Relaxed structures from a DFT study of B2H6 adsorbed on amorphous InGaZnO4 with 6.9 OH per nm²

They can include metastable forms and reference structures, such as a clean host or a free molecule. Learned potentials proposed many of the starting structures, and made any amorphous part.

A slab (B2Ga12H20In12O55Zn12), relaxed in r2SCAN+rVV10 with the first 49 atoms held:
113
Lattice="10.829 0 0 0.3179 10.7511 0 0 0 33" pbc="T T F"
H 6.159 1.301 5.038
H 9.985 6.903 5
O 6.706 1.677 5.732
H 1.831 8.44 5.737
O 10.09 6.826 5.95
H 6.772 5.285 6.134
O 8.868 9.608 6.05
O 2.513 8.651 6.381
H 3.297 10.146 6.561
Zn 3.717 7.121 6.902
Zn 6.086 3.032 7.03
O 6.423 4.947 6.963
O 2.601 5.678 7.016
In 7.698 0.346 7.124
Zn 0.766 6.134 7.088
Ga 9.493 8.29 7.071
O 3.888 10.652 7.162
O 5.386 7.717 7.442
O 4.489 2.702 8.114
O 0.259 7.92 8.051
O 1.716 3.176 8.243
Zn 1.709 9.127 8.236
Ga 4.83 9.322 8.173
O 7.258 2.042 8.269
In 2.622 1.39 8.402
H 9.552 5.044 8.396
O 10.501 5.272 8.447
O 8.415 7.617 8.45
O 6.345 10.305 8.376
In 3.377 4.463 8.578
In 6.727 6.307 8.645
O 9.246 10.389 8.787
O 0.994 0.127 8.881
O 3.435 8.629 9.243
In 5.629 1.426 9.6
O 8.09 4.944 9.619
O 4.987 5.459 9.582
Ga 10.218 0.599 9.681
O 9.913 2.411 9.734
Zn 8.079 2.971 9.749
In 10.23 7.105 9.838
In 7.68 9.351 9.783
In 0.573 3.853 9.89
O 3.678 0.929 10.12
O 2.184 5.177 10.183
Zn 4.381 7.154 10.381
O 6.287 7.765 10.385
O 6.467 2.804 10.964
Zn 2.419 8.977 10.968
O 0.566 8.506 10.878
O 6.587 0.077 10.971
O 1.537 2.362 11.117
O 10.399 5.537 11.212
Zn 5.673 4.575 11.293
Ga 8.677 4.979 11.433
O 8.769 8.32 11.433
O 9.96 0.346 11.521
Ga 2.893 1.192 11.861
O 3.299 7.316 11.904
Ga 7.123 7.544 12.089
Ga 10.276 9.338 12.075
O 8.911 3.305 12.201
O 7.183 5.715 12.216
In 2.302 5.43 12.277
O 3.048 10.108 12.323
In 10.752 2.177 12.446
In 6.532 1.255 12.598
O 4.255 4.603 12.658
O 4.447 1.648 12.873
Zn 4.098 8.612 13.149
O 6 8.486 13.192
O 1.635 1.342 13.451
O 0.961 4.062 13.535
Ga 4.726 3.237 13.762
O 1.3 6.593 13.81
O 10.806 9.628 13.817
O 6.595 2.934 14.013
Ga 8.395 3.346 14.002
O 7.419 0.033 14.067
H 1.838 7.288 14.248
Zn 1.884 10.303 14.175
O 9.732 2.102 14.437
O 8.387 7.896 14.403
O 9.108 4.91 14.591
Ga 7.047 9.161 14.56
Zn 9.223 0.303 14.732
Ga 0.201 5.349 14.748
O 2.876 8.682 14.703
In 1.514 2.565 15.093
Zn 10.286 8.409 15.208
O 3.628 3.135 15.273
Ga 8.476 6.391 15.501
H 3.282 8.699 15.577
H 3.804 6.152 15.7
H 3.742 3.869 15.894
O 10.305 6.678 15.944
O 1.408 0.677 16.007
O 6.166 9.016 16.146
O 0.974 4.288 16.197
O 9.944 10.018 16.34
H 0.639 0.431 16.539
O 7.075 6.224 16.598
H 5.977 9.857 16.569
H 6.688 7.109 16.685
B 3.756 6.011 16.882
H 0.462 4.304 17.011
H 9.281 9.93 17.031
H 2.602 6.482 17.31
H 3.959 4.956 17.399
H 4.522 6.916 17.447
H 3.162 8.428 17.509
B 3.377 7.339 17.94
H 3.342 7.13 19.108

A slab (B2Ga12H20In12O55Zn12), relaxed in r2SCAN+rVV10 with the first 49 atoms held:
113
Lattice="10.829 0 0 0.3179 10.7511 0 0 0 33" pbc="T T F"
H 6.159 1.301 5.038
H 9.985 6.903 5
O 6.706 1.677 5.732
H 1.831 8.44 5.737
O 10.09 6.826 5.95
H 6.772 5.285 6.134
O 8.868 9.608 6.05
O 2.513 8.651 6.381
H 3.297 10.146 6.561
Zn 3.717 7.121 6.902
Zn 6.086 3.032 7.03
O 6.423 4.947 6.963
O 2.601 5.678 7.016
In 7.698 0.346 7.124
Zn 0.766 6.134 7.088
Ga 9.493 8.29 7.071
O 3.888 10.652 7.162
O 5.386 7.717 7.442
O 4.489 2.702 8.114
O 0.259 7.92 8.051
O 1.716 3.176 8.243
Zn 1.709 9.127 8.236
Ga 4.83 9.322 8.173
O 7.258 2.042 8.269
In 2.622 1.39 8.402
H 9.552 5.044 8.396
O 10.501 5.272 8.447
O 8.415 7.617 8.45
O 6.345 10.305 8.376
In 3.377 4.463 8.578
In 6.727 6.307 8.645
O 9.246 10.389 8.787
O 0.994 0.127 8.881
O 3.435 8.629 9.243
In 5.629 1.426 9.6
O 8.09 4.944 9.619
O 4.987 5.459 9.582
Ga 10.218 0.599 9.681
O 9.913 2.411 9.734
Zn 8.079 2.971 9.749
In 10.23 7.105 9.838
In 7.68 9.351 9.783
In 0.573 3.853 9.89
O 3.678 0.929 10.12
O 2.184 5.177 10.183
Zn 4.381 7.154 10.381
O 6.287 7.765 10.385
O 6.467 2.804 10.964
Zn 2.419 8.977 10.968
O 0.568 8.502 10.88
O 6.593 0.079 10.973
O 1.535 2.357 11.114
O 10.4 5.537 11.213
Zn 5.677 4.579 11.287
Ga 8.678 4.977 11.437
O 8.772 8.32 11.435
O 9.957 0.342 11.52
Ga 2.889 1.191 11.861
O 3.295 7.318 11.901
Ga 7.125 7.547 12.084
Ga 10.283 9.335 12.08
O 8.903 3.297 12.197
O 7.183 5.718 12.214
In 2.295 5.435 12.277
O 3.043 10.11 12.324
In 10.749 2.173 12.44
In 6.529 1.253 12.601
O 4.256 4.614 12.65
O 4.444 1.653 12.878
Zn 4.094 8.611 13.148
O 5.999 8.502 13.161
O 1.632 1.341 13.451
O 0.957 4.07 13.527
Ga 4.72 3.248 13.75
O 1.322 6.596 13.834
O 10.807 9.63 13.823
O 6.593 2.937 14.013
Ga 8.402 3.353 14.005
O 7.377 0.058 14.127
Zn 1.896 10.3 14.19
H 1.863 7.277 14.29
O 9.733 2.098 14.428
O 8.371 7.937 14.431
O 9.108 4.939 14.536
Ga 6.996 9.167 14.568
Zn 9.208 0.302 14.738
Ga 0.194 5.36 14.746
O 2.917 8.693 14.734
In 1.492 2.567 15.089
Zn 10.278 8.418 15.226
O 3.614 3.173 15.263
Ga 8.456 6.397 15.481
H 3.425 8.776 15.55
H 3.724 3.905 15.88
O 10.279 6.679 15.94
O 1.417 0.685 16.012
O 5.924 8.951 16.023
H 6.451 1.703 16.194
O 0.949 4.284 16.184
O 9.992 10.042 16.346
H 0.633 0.427 16.518
O 7.042 6.164 16.541
H 8.014 2.961 16.631
H 6.546 6.997 16.571
H 6.001 9.642 16.686
H 6.058 3.629 16.828
B 6.861 2.761 16.873
H 0.469 4.329 17.016
H 9.359 9.991 17.066
B 6.401 1.162 17.381
H 7.24 0.316 17.452
H 5.265 0.918 17.641
H 6.787 2.191 18.078

A slab (B2Ga12H20In12O55Zn12), relaxed in r2SCAN+rVV10 with the first 49 atoms held:
113
Lattice="10.829 0 0 0.3179 10.7511 0 0 0 33" pbc="T T F"
H 6.159 1.301 5.038
H 9.985 6.903 5
O 6.706 1.677 5.732
H 1.831 8.44 5.737
O 10.09 6.826 5.95
H 6.772 5.285 6.134
O 8.868 9.608 6.05
O 2.513 8.651 6.381
H 3.297 10.146 6.561
Zn 3.717 7.121 6.902
Zn 6.086 3.032 7.03
O 6.423 4.947 6.963
O 2.601 5.678 7.016
In 7.698 0.346 7.124
Zn 0.766 6.134 7.088
Ga 9.493 8.29 7.071
O 3.888 10.652 7.162
O 5.386 7.717 7.442
O 4.489 2.702 8.114
O 0.259 7.92 8.051
O 1.716 3.176 8.243
Zn 1.709 9.127 8.236
Ga 4.83 9.322 8.173
O 7.258 2.042 8.269
In 2.622 1.39 8.402
H 9.552 5.044 8.396
O 10.501 5.272 8.447
O 8.415 7.617 8.45
O 6.345 10.305 8.376
In 3.377 4.463 8.578
In 6.727 6.307 8.645
O 9.246 10.389 8.787
O 0.994 0.127 8.881
O 3.435 8.629 9.243
In 5.629 1.426 9.6
O 8.09 4.944 9.619
O 4.987 5.459 9.582
Ga 10.218 0.599 9.681
O 9.913 2.411 9.734
Zn 8.079 2.971 9.749
In 10.23 7.105 9.838
In 7.68 9.351 9.783
In 0.573 3.853 9.89
O 3.678 0.929 10.12
O 2.184 5.177 10.183
Zn 4.381 7.154 10.381
O 6.287 7.765 10.385
O 6.467 2.804 10.964
Zn 2.419 8.977 10.968
O 0.567 8.501 10.884
O 6.585 0.078 10.97
O 1.542 2.358 11.111
O 10.399 5.536 11.213
Zn 5.676 4.579 11.291
Ga 8.678 4.975 11.438
O 8.77 8.321 11.435
O 9.965 0.341 11.52
Ga 2.895 1.192 11.863
O 3.297 7.317 11.903
Ga 7.124 7.547 12.088
Ga 10.278 9.336 12.082
O 8.903 3.289 12.189
O 7.184 5.718 12.215
In 2.301 5.431 12.278
O 3.046 10.107 12.325
In 10.756 2.174 12.434
In 6.534 1.263 12.594
O 4.259 4.61 12.656
O 4.447 1.651 12.883
Zn 4.097 8.612 13.147
O 5.998 8.493 13.181
O 1.639 1.34 13.45
O 0.965 4.069 13.521
Ga 4.726 3.244 13.76
O 1.329 6.589 13.842
O 10.812 9.621 13.824
O 7.437 0.038 14.046
O 6.595 2.943 14.016
Ga 8.403 3.334 13.997
Zn 1.892 10.297 14.179
H 1.862 7.279 14.293
O 9.757 2.104 14.425
O 8.368 7.915 14.411
O 9.116 4.919 14.524
Ga 7.029 9.185 14.553
Zn 9.228 0.312 14.74
Ga 0.199 5.351 14.745
O 2.916 8.692 14.735
In 1.487 2.564 15.087
Zn 10.268 8.412 15.22
O 3.611 3.188 15.271
Ga 8.457 6.378 15.448
H 3.387 8.772 15.572
H 3.682 3.956 15.849
O 10.267 6.672 15.934
O 1.406 0.677 16.006
O 6.097 9.071 16.107
O 0.944 4.277 16.19
O 9.943 10.025 16.347
H 0.638 0.428 16.538
H 7.874 1.901 16.455
O 7.013 6.04 16.452
H 6.542 6.865 16.633
H 6.011 9.914 16.561
H 7.075 3.703 17.036
H 0.418 4.296 16.995
H 9.274 9.954 17.032
B 7.227 2.43 17.305
H 6.169 1.989 17.629
H 8.959 4.224 17.705
B 7.886 3.855 18.069
H 7.969 2.561 18.368
H 7.306 4.392 18.953

A slab (B2Ga12H20In12O55Zn12), relaxed in r2SCAN+rVV10 with the first 49 atoms held:
113
Lattice="10.829 0 0 0.3179 10.7511 0 0 0 33" pbc="T T F"
H 6.159 1.301 5.038
H 9.985 6.903 5
O 6.706 1.677 5.732
H 1.831 8.44 5.737
O 10.09 6.826 5.95
H 6.772 5.285 6.134
O 8.868 9.608 6.05
O 2.513 8.651 6.381
H 3.297 10.146 6.561
Zn 3.717 7.121 6.902
Zn 6.086 3.032 7.03
O 6.423 4.947 6.963
O 2.601 5.678 7.016
In 7.698 0.346 7.124
Zn 0.766 6.134 7.088
Ga 9.493 8.29 7.071
O 3.888 10.652 7.162
O 5.386 7.717 7.442
O 4.489 2.702 8.114
O 0.259 7.92 8.051
O 1.716 3.176 8.243
Zn 1.709 9.127 8.236
Ga 4.83 9.322 8.173
O 7.258 2.042 8.269
In 2.622 1.39 8.402
H 9.552 5.044 8.396
O 10.501 5.272 8.447
O 8.415 7.617 8.45
O 6.345 10.305 8.376
In 3.377 4.463 8.578
In 6.727 6.307 8.645
O 9.246 10.389 8.787
O 0.994 0.127 8.881
O 3.435 8.629 9.243
In 5.629 1.426 9.6
O 8.09 4.944 9.619
O 4.987 5.459 9.582
Ga 10.218 0.599 9.681
O 9.913 2.411 9.734
Zn 8.079 2.971 9.749
In 10.23 7.105 9.838
In 7.68 9.351 9.783
In 0.573 3.853 9.89
O 3.678 0.929 10.12
O 2.184 5.177 10.183
Zn 4.381 7.154 10.381
O 6.287 7.765 10.385
O 6.467 2.804 10.964
Zn 2.419 8.977 10.968
O 0.567 8.501 10.883
O 6.586 0.078 10.97
O 1.542 2.358 11.111
O 10.398 5.536 11.213
Zn 5.676 4.579 11.292
Ga 8.678 4.975 11.438
O 8.771 8.321 11.434
O 9.964 0.341 11.52
Ga 2.896 1.192 11.863
O 3.297 7.317 11.903
Ga 7.124 7.548 12.088
Ga 10.279 9.336 12.081
O 8.903 3.29 12.19
O 7.184 5.718 12.215
In 2.302 5.431 12.278
O 3.046 10.107 12.325
In 10.756 2.174 12.433
In 6.535 1.263 12.594
O 4.259 4.609 12.657
O 4.448 1.651 12.883
Zn 4.098 8.612 13.147
O 5.999 8.495 13.181
O 1.639 1.341 13.449
O 0.965 4.069 13.521
Ga 4.727 3.244 13.761
O 1.33 6.589 13.841
O 10.813 9.623 13.823
O 7.435 0.041 14.049
O 6.596 2.943 14.016
Ga 8.403 3.334 13.998
Zn 1.892 10.297 14.178
H 1.863 7.279 14.292
O 9.759 2.104 14.423
O 8.37 7.914 14.406
O 9.116 4.918 14.528
Ga 7.032 9.184 14.552
Zn 9.228 0.312 14.739
Ga 0.2 5.351 14.745
O 2.915 8.692 14.734
In 1.486 2.564 15.086
Zn 10.271 8.413 15.218
O 3.611 3.187 15.271
Ga 8.459 6.381 15.448
H 3.384 8.77 15.573
H 3.681 3.955 15.85
O 10.27 6.674 15.932
O 1.405 0.676 16.005
O 6.106 9.063 16.111
O 0.944 4.277 16.19
O 9.941 10.025 16.346
H 0.637 0.428 16.538
H 7.951 1.987 16.47
O 7.02 6.055 16.463
H 6.553 6.884 16.638
H 6.017 9.905 16.566
H 0.413 4.293 16.993
H 9.27 9.952 17.03
H 7.148 3.77 17.098
B 7.329 2.498 17.35
H 6.292 2.037 17.71
H 9.046 4.319 17.701
B 7.994 3.925 18.102
H 8.111 2.63 18.385
H 7.439 4.447 19.011

A slab (B2Ga12H20In12O55Zn12), relaxed in r2SCAN+rVV10 with the first 49 atoms held:
113
Lattice="10.829 0 0 0.3179 10.7511 0 0 0 33" pbc="T T F"
H 6.159 1.301 5.038
H 9.985 6.903 5
O 6.706 1.677 5.732
H 1.831 8.44 5.737
O 10.09 6.826 5.95
H 6.772 5.285 6.134
O 8.868 9.608 6.05
O 2.513 8.651 6.381
H 3.297 10.146 6.561
Zn 3.717 7.121 6.902
Zn 6.086 3.032 7.03
O 6.423 4.947 6.963
O 2.601 5.678 7.016
In 7.698 0.346 7.124
Zn 0.766 6.134 7.088
Ga 9.493 8.29 7.071
O 3.888 10.652 7.162
O 5.386 7.717 7.442
O 4.489 2.702 8.114
O 0.259 7.92 8.051
O 1.716 3.176 8.243
Zn 1.709 9.127 8.236
Ga 4.83 9.322 8.173
O 7.258 2.042 8.269
In 2.622 1.39 8.402
H 9.552 5.044 8.396
O 10.501 5.272 8.447
O 8.415 7.617 8.45
O 6.345 10.305 8.376
In 3.377 4.463 8.578
In 6.727 6.307 8.645
O 9.246 10.389 8.787
O 0.994 0.127 8.881
O 3.435 8.629 9.243
In 5.629 1.426 9.6
O 8.09 4.944 9.619
O 4.987 5.459 9.582
Ga 10.218 0.599 9.681
O 9.913 2.411 9.734
Zn 8.079 2.971 9.749
In 10.23 7.105 9.838
In 7.68 9.351 9.783
In 0.573 3.853 9.89
O 3.678 0.929 10.12
O 2.184 5.177 10.183
Zn 4.381 7.154 10.381
O 6.287 7.765 10.385
O 6.467 2.804 10.964
Zn 2.419 8.977 10.968
O 0.556 8.523 10.869
O 6.561 0.064 10.972
O 1.544 2.364 11.145
O 10.408 5.545 11.205
Zn 5.668 4.555 11.261
Ga 8.684 4.991 11.423
O 9.958 0.34 11.522
O 8.759 8.312 11.464
Ga 2.91 1.198 11.883
O 3.282 7.31 11.898
Ga 7.104 7.546 12.061
Ga 10.274 9.336 12.093
O 8.947 3.35 12.221
O 7.185 5.72 12.201
In 2.31 5.419 12.275
O 3.073 10.106 12.318
In 10.746 2.157 12.459
In 6.501 1.198 12.63
O 4.297 4.647 12.663
O 4.437 1.731 12.916
O 5.982 8.399 13.207
Zn 4.076 8.591 13.167
O 1.588 1.269 13.473
O 0.99 4.031 13.52
Ga 4.86 3.336 13.809
O 1.188 6.563 13.763
O 10.756 9.537 13.853
O 6.675 2.836 14.007
Ga 8.436 3.39 14.019
O 7.769 10.643 13.996
H 5.97 5.812 14.075
Zn 1.843 10.228 14.19
H 1.683 7.249 14.254
O 9.721 2.097 14.432
Ga 6.925 9.137 14.625
O 9.102 4.993 14.677
Ga 10.983 5.288 14.722
O 2.889 8.662 14.743
Zn 9.182 0.321 14.773
O 8.19 7.774 14.774
O 6.133 5.488 14.971
In 1.649 2.565 15.051
O 3.708 3.253 15.299
Zn 9.983 8.394 15.261
H 3.459 8.799 15.513
Ga 7.768 6.114 15.558
H 3.798 4.042 15.849
O 5.64 9.338 15.887
O 1.367 0.725 16.048
O 10.725 6.79 16.068
O 0.92 4.209 16.161
O 9.644 9.987 16.378
H 5.883 9.98 16.56
H 1.89 0.516 16.828
H 10.436 10.281 16.844
H 0.374 4.112 16.948
H 7.937 6.03 17.09
B 0.232 6.741 17.385
H 1.326 9.064 17.499
H 1.575 7.079 17.636
H 10.834 5.796 18.087
H 10.646 7.861 18.084
B 1.07 8.113 18.174
H 1.328 8.066 19.334
